Relaxed structures: P-421c Pd4Se(001) on Pm-3m LaAlO3(110)

3 cells of Pd4Se(001) on 4 of LaAlO3(110), with [1-10] along [001]; the film is strained by +1.6% and −4.2% in the plane and +2.4% along its normal. The learned potential PET-MAD placed the film on the substrate, for up to three pairs of terminations. DFT then relaxed up to 6 Å on each side of the interface, with the rest of the substrate held and the rest of the film rigid, and the same atoms of each slab alone.

The interface (28 Al, 28 La, 84 O, 60 Pd and 15 Se atoms), relaxed in r2SCAN+rVV10:
215
Lattice="-7.5497 0 0 -3.7748 -10.6769 0 0 0 48" pbc="T T F"
O -9.436 -6.353 7.425
O -5.662 -6.353 7.425
O -5.662 -1.015 7.425
O -1.887 -1.015 7.425
O -7.549 -8.148 8.326
O -3.774 -8.148 8.326
O -7.549 -2.81 8.326
O -3.774 -2.81 8.326
La -7.549 -5.402 8.39
La -3.774 -5.402 8.39
La -7.549 -0.063 8.39
La -3.774 -0.063 8.39
Al -9.435 -7.852 8.499
Al -5.661 -7.852 8.499
Al -5.661 -2.514 8.499
Al -1.886 -2.514 8.499
O -9.435 -9.399 9.634
O -5.661 -9.399 9.634
O -5.661 -4.06 9.634
O -1.886 -4.06 9.634
O -9.437 -6.782 9.951
O -5.662 -6.782 9.951
O -5.662 -1.443 9.951
O -1.887 -1.443 9.951
Al -9.436 -10.673 11.109
O -7.549 -10.658 11.11
Al -5.661 -10.673 11.109
O -3.775 -10.658 11.11
La -7.551 -8.03 11.135
La -3.777 -8.03 11.135
O -7.549 -5.319 11.11
Al -5.661 -5.335 11.109
O -3.775 -5.319 11.11
Al -1.887 -5.335 11.109
La -7.551 -2.691 11.135
La -3.777 -2.691 11.135
O -9.436 -9.297 12.403
O -5.662 -9.297 12.403
O -5.662 -3.958 12.403
O -1.887 -3.958 12.403
O -9.435 -6.613 12.517
O -5.66 -6.613 12.517
O -5.66 -1.274 12.517
O -1.885 -1.274 12.517
Al -9.437 -8.008 13.785
O -7.55 -8.008 13.785
Al -5.662 -8.008 13.785
O -3.775 -8.008 13.785
La -7.55 -5.338 13.785
La -3.775 -5.338 13.785
O -7.55 -2.669 13.785
Al -5.662 -2.669 13.785
O -3.775 -2.669 13.785
Al -1.887 -2.669 13.785
La -3.775 0 13.785
La 0 0 13.785
O -9.437 -9.342 15.12
O -5.662 -9.342 15.12
O -9.437 -6.673 15.12
O -5.662 -6.673 15.12
O -5.662 -4.004 15.12
O -1.887 -4.004 15.12
O -5.662 -1.335 15.12
O -1.887 -1.335 15.12
La -7.55 -8.008 16.454
La -3.775 -8.008 16.454
O -7.55 -5.338 16.454
Al -5.662 -5.338 16.454
O -3.775 -5.338 16.454
Al -1.887 -5.338 16.454
La -7.55 -2.669 16.454
La -3.775 -2.669 16.454
Al -5.662 0 16.454
O -3.775 0 16.454
Al -1.887 0 16.454
O 0 0 16.454
O -9.437 -9.342 17.789
O -5.662 -9.342 17.789
O -9.437 -6.673 17.789
O -5.662 -6.673 17.789
O -5.662 -4.004 17.789
O -1.887 -4.004 17.789
O -5.662 -1.335 17.789
O -1.887 -1.335 17.789
Al -9.437 -8.008 19.124
O -7.55 -8.008 19.124
Al -5.662 -8.008 19.124
O -3.775 -8.008 19.124
La -7.55 -5.338 19.124
La -3.775 -5.338 19.124
O -7.55 -2.669 19.124
Al -5.662 -2.669 19.124
O -3.775 -2.669 19.124
Al -1.887 -2.669 19.124
La -3.775 0 19.124
La 0 0 19.124
O -9.447 -6.611 20.4
O -5.65 -6.598 20.383
O -5.664 -1.281 20.403
O -1.884 -1.271 20.393
O -9.424 -9.296 20.515
O -5.674 -9.288 20.523
O -5.659 -3.944 20.54
O -1.889 -3.945 20.539
O -3.772 -10.64 21.791
La -7.552 -8.011 21.775
La -3.771 -8.008 21.758
Al -9.434 -5.343 21.825
O -7.55 -5.321 21.799
Al -5.663 -5.343 21.825
O -3.773 -5.294 21.829
La -7.543 -2.708 21.793
La -3.779 -2.685 21.796
Al -5.658 -0.015 21.797
O -3.775 -0.014 21.812
Al -1.889 -0.016 21.797
O -5.655 -6.817 22.923
O -9.442 -6.794 22.968
O -5.7 -1.458 22.995
O -1.847 -1.47 22.971
O -5.677 -9.466 23.288
O -9.416 -9.448 23.277
O -1.858 -4.121 23.349
O -5.684 -4.124 23.357
Al -5.651 -7.918 24.326
O -3.783 -8.164 24.437
Al -9.448 -7.929 24.359
Al -1.881 -2.569 24.415
O -7.535 -8.111 24.466
O -3.775 -2.74 24.451
Al -5.661 -2.558 24.458
La -7.536 -0.031 24.459
La -3.782 -0.005 24.544
La -3.752 -5.331 24.609
O -7.543 -2.767 24.557
La -7.558 -5.34 24.674
O -5.618 -6.476 25.42
O -9.464 -6.532 25.512
O -1.909 -1.064 25.473
O -5.632 -1.031 25.513
Pd -2.042 -3.173 27.149
Pd -9.629 -10.338 27.161
Pd -5.251 -4.035 27.213
Pd -8.885 -7.488 27.286
Pd -5.83 -6.693 27.439
Pd -1.392 -0.507 27.395
Pd -7.015 -9.376 28.149
Pd -3.922 -8.477 28.096
Pd -3.149 -5.708 28.129
Pd -7.826 -4.904 28.172
Pd -6.929 -2.226 28.249
Pd -4.08 -1.423 28.195
Se -11.199 -10.631 29.12
Se -3.602 -3.58 29.078
Se -7.378 -7.197 29.156
Pd -8.89 -10.201 30.029
Pd -9.705 -7.584 30.048
Pd -5.882 -4.103 30.038
Pd -1.338 -3.074 30.012
Pd -5.048 -6.711 30.069
Pd -2.173 -0.46 30.084
Pd -4.118 -9.303 31.135
Pd -6.886 -8.533 31.148
Pd -7.89 -5.753 31.111
Pd -3.085 -4.939 31.121
Pd -4.155 -2.208 31.113
Pd -6.898 -1.392 31.114
Se -3.615 -7.112 32.033
Se -7.393 -3.57 32.012
Se -3.641 -0.043 32.026
Pd -9.667 -10.212 32.927
Pd -8.9 -7.607 32.923
Pd -5.892 -6.653 32.927
Pd -5.126 -4.048 32.923
Pd -2.117 -3.094 32.927
Pd -1.351 -0.489 32.923
Pd -6.879 -9.298 34.023
Pd -4.141 -8.525 34.024
Pd -3.104 -5.739 34.023
Pd -7.916 -4.966 34.024
Pd -6.879 -2.18 34.023
Pd -4.141 -1.407 34.024
Se -7.399 -7.132 34.923
Se -3.624 -3.573 34.923
Se -7.399 -0.014 34.923
Pd -8.901 -10.211 35.827
Pd -9.67 -7.609 35.827
Pd -5.126 -6.652 35.827
Pd -5.895 -4.05 35.827
Pd -1.351 -3.094 35.827
Pd -2.12 -0.491 35.827
Pd -4.133 -9.317 36.899
Pd -6.883 -8.506 36.897
Pd -7.908 -5.758 36.899
Pd -3.108 -4.947 36.897
Pd -4.133 -2.199 36.899
Pd -6.883 -1.388 36.897
Se -3.621 -7.132 37.788
Se -7.396 -3.573 37.788
Se -3.621 -0.014 37.788
Pd -9.631 -10.222 38.801
Pd -8.934 -7.604 38.799
Pd -5.856 -6.663 38.801
Pd -5.159 -4.045 38.799
Pd -2.081 -3.104 38.801
Pd -1.384 -0.486 38.799
Pd -6.847 -9.229 39.677
Pd -4.17 -8.596 39.677
Pd -3.072 -5.67 39.677
Pd -7.945 -5.037 39.677
Pd -6.847 -2.111 39.677
Pd -4.17 -1.478 39.677
Se -7.396 -7.134 40.704
Se -3.621 -3.575 40.704
Se -7.396 -0.017 40.704

The strained slab of P-421c Pd4Se(001) alone (60 Pd and 15 Se atoms), relaxed in r2SCAN+rVV10:
75
Lattice="-7.5497 0 0 -3.7748 -10.6769 0 0 0 26.88" pbc="T T F"
Pd -9.536 -10.255 6.735
Pd -8.984 -7.609 6.736
Pd -5.761 -6.697 6.735
Pd -5.209 -4.05 6.736
Pd -1.986 -3.138 6.735
Pd -1.434 -0.491 6.736
Pd -6.956 -9.357 7.602
Pd -4.014 -8.506 7.602
Pd -3.181 -5.798 7.602
Pd -7.789 -4.947 7.602
Pd -6.956 -2.239 7.602
Pd -4.014 -1.388 7.602
Se -7.372 -7.152 8.443
Se -3.597 -3.593 8.443
Se -7.372 -0.035 8.443
Pd -8.852 -10.239 9.462
Pd -9.668 -7.622 9.462
Pd -5.077 -6.68 9.462
Pd -5.893 -4.063 9.462
Pd -1.302 -3.121 9.462
Pd -2.118 -0.504 9.462
Pd -4.101 -9.335 10.512
Pd -6.867 -8.526 10.513
Pd -7.876 -5.776 10.512
Pd -3.093 -4.967 10.513
Pd -4.101 -2.217 10.512
Pd -6.867 -1.408 10.513
Se -3.599 -7.151 11.422
Se -7.374 -3.592 11.422
Se -3.599 -0.034 11.422
Pd -9.644 -10.232 12.322
Pd -8.878 -7.628 12.319
Pd -5.869 -6.673 12.322
Pd -5.103 -4.069 12.319
Pd -2.094 -3.114 12.322
Pd -1.328 -0.51 12.319
Pd -6.856 -9.319 13.419
Pd -4.118 -8.545 13.419
Pd -3.082 -5.76 13.419
Pd -7.893 -4.986 13.419
Pd -6.856 -2.201 13.419
Pd -4.118 -1.427 13.419
Se -7.376 -7.152 14.318
Se -3.601 -3.593 14.318
Se -7.376 -0.034 14.318
Pd -8.878 -10.232 15.222
Pd -9.647 -7.63 15.222
Pd -5.103 -6.673 15.222
Pd -5.872 -4.071 15.222
Pd -1.328 -3.114 15.222
Pd -2.098 -0.512 15.222
Pd -4.111 -9.337 16.294
Pd -6.86 -8.527 16.293
Pd -7.886 -5.778 16.294
Pd -3.086 -4.968 16.293
Pd -4.111 -2.219 16.294
Pd -6.86 -1.409 16.293
Se -3.598 -7.152 17.183
Se -7.373 -3.593 17.183
Se -3.598 -0.034 17.183
Pd -9.608 -10.242 18.196
Pd -8.911 -7.624 18.195
Pd -5.833 -6.683 18.196
Pd -5.136 -4.065 18.195
Pd -2.058 -3.124 18.196
Pd -1.361 -0.506 18.195
Pd -6.824 -9.25 19.073
Pd -4.147 -8.616 19.072
Pd -3.05 -5.691 19.073
Pd -7.922 -5.057 19.072
Pd -6.824 -2.132 19.073
Pd -4.147 -1.498 19.072
Se -7.373 -7.155 20.099
Se -3.599 -3.596 20.099
Se -7.373 -0.037 20.099

The interface (28 Al, 28 La, 84 O, 60 Pd and 15 Se atoms), relaxed in r2SCAN+rVV10:
215
Lattice="-7.5497 0 0 -3.7748 -10.6769 0 0 0 46.08" pbc="T T F"
O -9.436 -6.353 6.513
O -5.662 -6.353 6.513
O -5.662 -1.015 6.513
O -1.887 -1.015 6.513
O -7.549 -8.148 7.413
O -3.774 -8.148 7.413
O -7.549 -2.81 7.413
O -3.774 -2.81 7.413
La -7.549 -5.402 7.477
La -3.774 -5.402 7.477
La -7.549 -0.063 7.477
La -3.774 -0.063 7.477
Al -9.435 -7.852 7.587
Al -5.661 -7.852 7.587
Al -5.661 -2.514 7.587
Al -1.886 -2.514 7.587
O -9.435 -9.399 8.722
O -5.661 -9.399 8.722
O -5.661 -4.06 8.722
O -1.886 -4.06 8.722
O -9.437 -6.782 9.039
O -5.662 -6.782 9.039
O -5.662 -1.443 9.039
O -1.887 -1.443 9.039
Al -9.436 -10.673 10.197
O -7.549 -10.658 10.197
Al -5.661 -10.673 10.197
O -3.775 -10.658 10.197
La -7.551 -8.03 10.223
La -3.777 -8.03 10.223
O -7.549 -5.319 10.197
Al -5.661 -5.335 10.197
O -3.775 -5.319 10.197
Al -1.887 -5.335 10.197
La -7.551 -2.691 10.223
La -3.777 -2.691 10.223
O -9.436 -9.297 11.491
O -5.662 -9.297 11.491
O -5.662 -3.958 11.491
O -1.887 -3.958 11.491
O -9.435 -6.613 11.605
O -5.66 -6.613 11.605
O -5.66 -1.274 11.605
O -1.885 -1.274 11.605
Al -9.437 -8.008 12.873
O -7.55 -8.008 12.873
Al -5.662 -8.008 12.873
O -3.775 -8.008 12.873
La -7.55 -5.338 12.873
La -3.775 -5.338 12.873
O -7.55 -2.669 12.873
Al -5.662 -2.669 12.873
O -3.775 -2.669 12.873
Al -1.887 -2.669 12.873
La -3.775 0 12.873
La 0 0 12.873
O -9.437 -9.342 14.208
O -5.662 -9.342 14.208
O -9.437 -6.673 14.208
O -5.662 -6.673 14.208
O -5.662 -4.004 14.208
O -1.887 -4.004 14.208
O -5.662 -1.335 14.208
O -1.887 -1.335 14.208
La -7.55 -8.008 15.542
La -3.775 -8.008 15.542
O -7.55 -5.338 15.542
Al -5.662 -5.338 15.542
O -3.775 -5.338 15.542
Al -1.887 -5.338 15.542
La -7.55 -2.669 15.542
La -3.775 -2.669 15.542
Al -5.662 0 15.542
O -3.775 0 15.542
Al -1.887 0 15.542
O 0 0 15.542
O -9.437 -9.342 16.877
O -5.662 -9.342 16.877
O -9.437 -6.673 16.877
O -5.662 -6.673 16.877
O -5.662 -4.004 16.877
O -1.887 -4.004 16.877
O -5.662 -1.335 16.877
O -1.887 -1.335 16.877
Al -9.437 -8.008 18.211
O -7.55 -8.008 18.211
Al -5.662 -8.008 18.211
O -3.775 -8.008 18.211
La -7.55 -5.338 18.211
La -3.775 -5.338 18.211
O -7.55 -2.669 18.211
Al -5.662 -2.669 18.211
O -3.775 -2.669 18.211
Al -1.887 -2.669 18.211
La -3.775 0 18.211
La 0 0 18.211
O -9.445 -6.63 19.51
O -5.658 -6.596 19.458
O -5.667 -1.27 19.483
O -1.885 -1.274 19.491
O -9.422 -9.298 19.608
O -5.679 -9.281 19.625
O -1.887 -3.96 19.602
O -5.666 -3.945 19.62
O -3.777 -10.621 20.89
La -7.56 -8.023 20.878
La -3.768 -8.024 20.855
Al -5.671 -5.355 20.883
Al -9.435 -5.338 20.905
O -7.551 -5.335 20.892
O -3.78 -5.306 20.891
La -7.558 -2.697 20.873
La -3.771 -2.674 20.878
Al -5.663 -0.012 20.897
O -3.777 -0.01 20.917
Al -1.891 -0.009 20.907
O -5.647 -6.838 21.999
O -9.458 -6.752 22.116
O -5.716 -1.46 22.059
O -1.837 -1.455 22.071
O -5.688 -9.461 22.416
O -9.422 -9.438 22.394
O -5.681 -4.13 22.413
O -1.877 -4.088 22.362
Al -9.452 -7.898 23.503
Al -5.66 -7.91 23.466
O -3.781 -2.731 23.506
Al -5.664 -2.57 23.488
Al -1.89 -2.587 23.497
O -7.572 -8.076 23.562
O -3.768 -8.128 23.555
La -3.817 -5.389 23.562
O -7.553 -2.803 23.625
La -7.552 -0.015 23.603
La -7.55 -5.356 23.698
La -3.782 -0.01 23.686
O -5.662 -6.446 24.511
O -5.659 -1.116 24.594
O -1.888 -1.069 24.551
O -9.443 -6.467 24.721
Pd -2.305 -4.723 25.983
Pd -6.464 -8.381 26.167
Pd -9.309 -7.861 26.395
Pd -6.624 -1.715 26.384
Pd -5.08 -4.052 26.498
Pd -1.825 -0.392 26.516
Se -10.355 -9.947 26.919
Se -2.769 -2.659 27.002
Se -6.33 -6.076 27.117
Pd -3.948 -6.487 27.808
Pd -7.982 -10.039 27.856
Pd -4.762 -9.094 28.137
Pd -8.588 -5.774 28.098
Pd -8.031 -3.141 28.093
Pd -4.761 -1.967 28.319
Pd -6.856 -7.569 29.068
Pd -3.114 -4.019 29.072
Pd -2.135 -1.185 29.126
Pd -6.952 -0.446 29.074
Pd -9.7 -8.374 29.157
Pd -5.885 -4.805 29.164
Se -6.455 -9.734 29.993
Se -2.641 -6.202 29.998
Se -6.464 -2.62 30.001
Pd -8.697 -10.282 30.895
Pd -4.151 -9.319 30.95
Pd -4.896 -6.704 30.909
Pd -7.915 -5.753 30.931
Pd -1.17 -3.125 30.939
Pd -4.127 -2.206 30.989
Pd -6.938 -8.374 32.01
Pd -9.69 -7.607 32.013
Pd -3.163 -4.815 32.01
Pd -5.915 -4.048 32.013
Pd -6.938 -1.256 32.01
Pd -2.141 -0.489 32.013
Se -10.197 -9.772 32.915
Se -6.422 -6.213 32.915
Se -2.647 -2.654 32.915
Pd -7.928 -10.246 33.819
Pd -4.919 -9.292 33.823
Pd -4.153 -6.688 33.819
Pd -8.694 -5.733 33.823
Pd -7.928 -3.129 33.819
Pd -4.919 -2.174 33.823
Pd -9.657 -8.223 34.849
Pd -5.882 -4.664 34.849
Pd -2.107 -1.105 34.849
Pd -6.91 -7.73 34.862
Pd -3.135 -4.171 34.862
Pd -6.91 -0.612 34.862
Se -6.467 -9.783 36.157
Se -2.692 -6.223 36.157
Se -6.467 -2.665 36.157
Pd -4.141 -9.232 36.427
Pd -7.916 -5.673 36.427
Pd -4.141 -2.114 36.427
Pd -8.794 -10.174 36.566
Pd -5.019 -6.615 36.566
Pd -1.244 -3.056 36.566
Pd -7.079 -7.866 37.846
Pd -3.304 -4.307 37.846
Pd -7.079 -0.748 37.846
Pd -9.853 -7.967 37.979
Pd -6.079 -4.408 37.979
Pd -2.304 -0.849 37.979
Pd -5.018 -9.134 38.957
Pd -8.793 -5.575 38.957
Pd -5.018 -2.017 38.957
Pd -8.016 -10.06 39.128
Pd -4.241 -6.501 39.128
Pd -8.016 -2.942 39.128
Se -10.352 -9.792 39.603
Se -6.577 -6.233 39.603
Se -2.802 -2.674 39.603

The strained slab of P-421c Pd4Se(001) alone (60 Pd and 15 Se atoms), relaxed in r2SCAN+rVV10:
75
Lattice="-7.5497 0 0 -3.7748 -10.6769 0 0 0 26.88" pbc="T T F"
Pd -6.565 -8.677 6.793
Pd -2.795 -5.12 6.787
Pd -6.558 -1.567 6.791
Se -10.352 -9.87 7.114
Se -6.567 -6.302 7.124
Se -2.783 -2.747 7.133
Pd -9.286 -7.685 7.219
Pd -5.497 -4.118 7.218
Pd -1.718 -0.559 7.222
Pd -8.122 -10.061 8.419
Pd -4.342 -6.495 8.428
Pd -8.107 -2.947 8.428
Pd -4.614 -9.114 8.567
Pd -8.397 -5.566 8.563
Pd -4.613 -2.003 8.573
Pd -6.821 -7.56 9.416
Pd -3.041 -4.002 9.418
Pd -6.821 -0.44 9.415
Pd -9.665 -8.36 9.783
Pd -5.907 -4.801 9.779
Pd -2.116 -1.243 9.781
Se -6.535 -9.735 10.377
Se -2.758 -6.177 10.382
Se -6.525 -2.612 10.383
Pd -8.739 -10.395 11.405
Pd -4.218 -9.457 11.384
Pd -4.967 -6.833 11.403
Pd -7.993 -5.9 11.384
Pd -1.187 -3.276 11.405
Pd -4.213 -2.34 11.386
Pd -7.028 -8.48 12.47
Pd -9.78 -7.713 12.473
Pd -3.253 -4.921 12.47
Pd -6.006 -4.154 12.473
Pd -7.028 -1.363 12.47
Pd -2.231 -0.595 12.473
Se -10.287 -9.879 13.375
Se -6.512 -6.32 13.375
Se -2.737 -2.761 13.375
Pd -8.018 -10.353 14.279
Pd -5.01 -9.399 14.283
Pd -4.243 -6.794 14.279
Pd -8.784 -5.84 14.283
Pd -8.018 -3.235 14.279
Pd -5.01 -2.281 14.283
Pd -9.747 -8.33 15.309
Pd -7 -7.836 15.322
Pd -5.973 -4.771 15.309
Pd -3.225 -4.277 15.322
Pd -2.198 -1.212 15.309
Pd -7 -0.718 15.322
Se -6.557 -9.889 16.616
Se -2.782 -6.33 16.616
Se -6.557 -2.771 16.616
Pd -4.231 -9.338 16.887
Pd -8.006 -5.779 16.887
Pd -4.231 -2.22 16.887
Pd -8.884 -10.28 17.026
Pd -5.109 -6.722 17.026
Pd -1.334 -3.163 17.026
Pd -7.169 -7.973 18.306
Pd -3.394 -4.414 18.306
Pd -7.169 -0.855 18.306
Pd -9.944 -8.074 18.439
Pd -6.169 -4.515 18.439
Pd -2.394 -0.956 18.439
Pd -5.108 -9.241 19.417
Pd -8.883 -5.682 19.417
Pd -5.108 -2.123 19.417
Pd -8.106 -10.166 19.588
Pd -4.331 -6.607 19.588
Pd -8.106 -3.049 19.588
Se -10.442 -9.898 20.063
Se -6.667 -6.339 20.063
Se -2.892 -2.78 20.063

The interface (28 Al, 28 La, 84 O, 60 Pd and 15 Se atoms), relaxed in r2SCAN+rVV10:
215
Lattice="-7.5497 0 0 -3.7748 -10.6769 0 0 0 46.08" pbc="T T F"
O -9.436 -6.353 6.611
O -5.662 -6.353 6.611
O -5.662 -1.015 6.611
O -1.887 -1.015 6.611
O -7.549 -8.148 7.511
O -3.774 -8.148 7.511
O -7.549 -2.81 7.511
O -3.774 -2.81 7.511
La -7.549 -5.402 7.575
La -3.774 -5.402 7.575
La -7.549 -0.063 7.575
La -3.774 -0.063 7.575
Al -9.435 -7.852 7.684
Al -5.661 -7.852 7.684
Al -5.661 -2.514 7.684
Al -1.886 -2.514 7.684
O -9.435 -9.399 8.819
O -5.661 -9.399 8.819
O -5.661 -4.06 8.819
O -1.886 -4.06 8.819
O -9.437 -6.782 9.137
O -5.662 -6.782 9.137
O -5.662 -1.443 9.137
O -1.887 -1.443 9.137
Al -9.436 -10.673 10.294
O -7.549 -10.658 10.295
Al -5.661 -10.673 10.294
O -3.775 -10.658 10.295
La -7.551 -8.03 10.321
La -3.777 -8.03 10.321
O -7.549 -5.319 10.295
Al -5.661 -5.335 10.294
O -3.775 -5.319 10.295
Al -1.887 -5.335 10.294
La -7.551 -2.691 10.321
La -3.777 -2.691 10.321
O -9.436 -9.297 11.589
O -5.662 -9.297 11.589
O -5.662 -3.958 11.589
O -1.887 -3.958 11.589
O -9.435 -6.613 11.703
O -5.66 -6.613 11.703
O -5.66 -1.274 11.703
O -1.885 -1.274 11.703
Al -9.437 -8.008 12.971
O -7.55 -8.008 12.971
Al -5.662 -8.008 12.971
O -3.775 -8.008 12.971
La -7.55 -5.338 12.971
La -3.775 -5.338 12.971
O -7.55 -2.669 12.971
Al -5.662 -2.669 12.971
O -3.775 -2.669 12.971
Al -1.887 -2.669 12.971
La -3.775 0 12.971
La 0 0 12.971
O -9.437 -9.342 14.306
O -5.662 -9.342 14.306
O -9.437 -6.673 14.306
O -5.662 -6.673 14.306
O -5.662 -4.004 14.306
O -1.887 -4.004 14.306
O -5.662 -1.335 14.306
O -1.887 -1.335 14.306
La -7.55 -8.008 15.64
La -3.775 -8.008 15.64
O -7.55 -5.338 15.64
Al -5.662 -5.338 15.64
O -3.775 -5.338 15.64
Al -1.887 -5.338 15.64
La -7.55 -2.669 15.64
La -3.775 -2.669 15.64
Al -5.662 0 15.64
O -3.775 0 15.64
Al -1.887 0 15.64
O 0 0 15.64
O -9.437 -9.342 16.975
O -5.662 -9.342 16.975
O -9.437 -6.673 16.975
O -5.662 -6.673 16.975
O -5.662 -4.004 16.975
O -1.887 -4.004 16.975
O -5.662 -1.335 16.975
O -1.887 -1.335 16.975
Al -9.437 -8.008 18.309
O -7.55 -8.008 18.309
Al -5.662 -8.008 18.309
O -3.775 -8.008 18.309
La -7.55 -5.338 18.309
La -3.775 -5.338 18.309
O -7.55 -2.669 18.309
Al -5.662 -2.669 18.309
O -3.775 -2.669 18.309
Al -1.887 -2.669 18.309
La -3.775 0 18.309
La 0 0 18.309
O -9.429 -6.595 19.565
O -5.671 -6.621 19.606
O -5.674 -1.272 19.59
O -1.873 -1.275 19.589
O -9.46 -9.282 19.712
O -5.636 -9.294 19.703
O -5.636 -3.949 19.711
O -1.915 -3.941 19.723
La -7.549 -8.024 20.949
O -3.775 -10.667 21.036
O -7.547 -10.633 20.951
La -3.767 -7.98 20.959
O -3.775 -5.368 21.017
Al -9.434 -5.338 21.005
Al -5.666 -5.326 21.012
O -7.55 -5.242 20.969
La -7.545 -2.689 20.977
La -3.78 -2.705 20.987
Al -5.652 0 20.989
Al -1.894 -0.003 20.978
O -9.331 -6.817 22.101
O -5.774 -6.73 22.208
O -5.606 -1.432 22.179
O -1.952 -1.417 22.18
O -9.4 -9.446 22.491
O -5.69 -9.432 22.492
O -5.62 -4.077 22.491
O -1.918 -4.114 22.528
O -3.776 -8.028 23.478
Al -9.425 -7.87 23.564
Al -5.672 -7.9 23.554
O -7.562 -2.73 23.56
Al -5.665 -2.564 23.607
Al -1.881 -2.545 23.581
La -7.532 -0.01 23.638
O -7.551 -8.148 23.735
La -7.555 -5.42 23.745
La -3.775 -0.03 23.713
O -3.759 -2.748 23.765
La -3.801 -5.357 23.872
O -9.436 -6.346 24.615
O -5.701 -1.053 24.667
O -1.782 -1.101 24.726
O -5.596 -6.635 24.834
Se -10.224 -8.705 26.126
Se -6.27 -3.876 26.138
Pd -4.883 -7.527 26.72
Pd -6.147 -0.739 26.7
Pd -1.248 -1.178 26.794
Se -3.619 -0.315 26.996
Pd -8.61 -3.831 27.098
Pd -7.985 -8.581 27.246
Pd -4.269 -4.884 27.212
Pd -6.875 -5.808 27.71
Pd -9.787 -6.625 27.8
Pd -5.945 -2.964 28.323
Pd -3.294 -2.347 28.283
Pd -5.787 -9.835 28.406
Pd -10.75 -9.245 28.354
Se -2.554 -4.537 28.949
Se -6.476 -7.661 29.087
Se -6.535 -0.79 29.105
Pd -1.2 -1.336 29.809
Pd -4.201 -7.357 29.948
Pd -7.913 -3.949 29.944
Pd -4.205 -0.24 29.926
Pd -8.752 -8.271 29.979
Pd -4.935 -4.809 30.048
Pd -10.806 -10.055 31.084
Pd -5.969 -9.234 31.143
Pd -7.02 -6.473 31.124
Pd -2.205 -5.698 31.072
Pd -3.138 -2.945 31.083
Pd -5.872 -2.161 31.073
Se -10.236 -7.875 31.963
Se -6.462 -4.316 31.963
Se -2.687 -0.757 31.963
Pd -7.967 -8.35 32.867
Pd -4.959 -7.395 32.871
Pd -4.193 -4.791 32.867
Pd -8.734 -3.836 32.871
Pd -7.967 -1.232 32.867
Pd -4.959 -0.277 32.871
Pd -5.946 -10.04 33.967
Pd -10.758 -9.267 33.968
Pd -9.721 -6.482 33.967
Pd -6.983 -5.708 33.968
Pd -5.946 -2.923 33.967
Pd -3.208 -2.149 33.968
Se -6.464 -7.875 34.847
Se -2.69 -4.316 34.847
Se -6.464 -0.757 34.847
Pd -8.743 -8.339 35.76
Pd -4.186 -7.405 35.76
Pd -4.968 -4.78 35.76
Pd -7.961 -3.846 35.76
Pd -1.194 -1.221 35.76
Pd -4.186 -0.287 35.76
Pd -10.736 -10.041 36.818
Pd -5.968 -9.262 36.821
Pd -6.961 -6.482 36.818
Pd -2.194 -5.703 36.821
Pd -3.186 -2.923 36.818
Pd -5.968 -2.144 36.821
Se -10.238 -7.875 37.839
Se -6.463 -4.316 37.839
Se -2.689 -0.757 37.839
Pd -7.974 -8.329 38.646
Pd -4.951 -7.411 38.644
Pd -4.199 -4.77 38.646
Pd -8.726 -3.852 38.644
Pd -7.974 -1.211 38.646
Pd -4.951 -0.293 38.644
Pd -5.941 -9.82 39.538
Pd -10.762 -9.483 39.542
Pd -9.716 -6.261 39.538
Pd -6.988 -5.924 39.542
Pd -5.941 -2.702 39.538
Pd -3.213 -2.365 39.542

The strained slab of P-421c Pd4Se(001) alone (60 Pd and 15 Se atoms), relaxed in r2SCAN+rVV10:
75
Lattice="-7.5497 0 0 -3.7748 -10.6769 0 0 0 26.88" pbc="T T F"
Se -10.178 -7.772 6.797
Se -6.404 -4.21 6.798
Se -2.629 -0.653 6.799
Pd -7.936 -8.258 7.785
Pd -4.872 -7.291 7.783
Pd -4.162 -4.697 7.784
Pd -8.648 -3.731 7.784
Pd -7.935 -1.138 7.783
Pd -4.874 -0.174 7.783
Pd -5.894 -9.929 8.717
Pd -10.688 -9.177 8.712
Pd -9.669 -6.369 8.713
Pd -6.913 -5.618 8.71
Pd -5.894 -2.811 8.716
Pd -3.138 -2.059 8.714
Se -6.405 -7.772 9.654
Se -2.63 -4.215 9.655
Se -6.405 -0.655 9.655
Pd -8.704 -8.253 10.567
Pd -4.107 -7.294 10.566
Pd -4.928 -4.695 10.567
Pd -7.882 -3.736 10.566
Pd -1.153 -1.137 10.568
Pd -4.108 -0.175 10.567
Pd -10.714 -9.948 11.643
Pd -5.874 -9.156 11.644
Pd -6.939 -6.389 11.642
Pd -2.099 -5.597 11.644
Pd -3.164 -2.83 11.642
Pd -5.874 -2.038 11.645
Se -10.182 -7.774 12.541
Se -6.407 -4.215 12.541
Se -2.632 -0.656 12.541
Pd -7.913 -8.248 13.445
Pd -4.904 -7.294 13.449
Pd -4.138 -4.689 13.445
Pd -8.679 -3.735 13.449
Pd -7.913 -1.13 13.445
Pd -4.904 -0.176 13.449
Pd -5.891 -9.939 14.546
Pd -10.703 -9.165 14.546
Pd -9.666 -6.38 14.546
Pd -6.928 -5.606 14.546
Pd -5.891 -2.821 14.546
Pd -3.153 -2.047 14.546
Se -6.41 -7.774 15.425
Se -2.635 -4.215 15.425
Se -6.41 -0.656 15.425
Pd -8.689 -8.237 16.338
Pd -4.131 -7.304 16.338
Pd -4.914 -4.678 16.338
Pd -7.906 -3.745 16.338
Pd -1.139 -1.119 16.338
Pd -4.131 -0.186 16.338
Pd -10.681 -9.94 17.397
Pd -5.914 -9.16 17.399
Pd -6.906 -6.381 17.397
Pd -2.139 -5.601 17.399
Pd -3.131 -2.822 17.397
Pd -5.914 -2.042 17.399
Se -10.184 -7.773 18.418
Se -6.409 -4.214 18.418
Se -2.634 -0.655 18.418
Pd -7.919 -8.227 19.224
Pd -4.897 -7.309 19.223
Pd -4.144 -4.668 19.224
Pd -8.671 -3.75 19.223
Pd -7.919 -1.109 19.224
Pd -4.897 -0.192 19.223
Pd -5.886 -9.718 20.116
Pd -10.708 -9.381 20.121
Pd -9.661 -6.159 20.116
Pd -6.933 -5.822 20.121
Pd -5.886 -2.6 20.116
Pd -3.158 -2.263 20.121
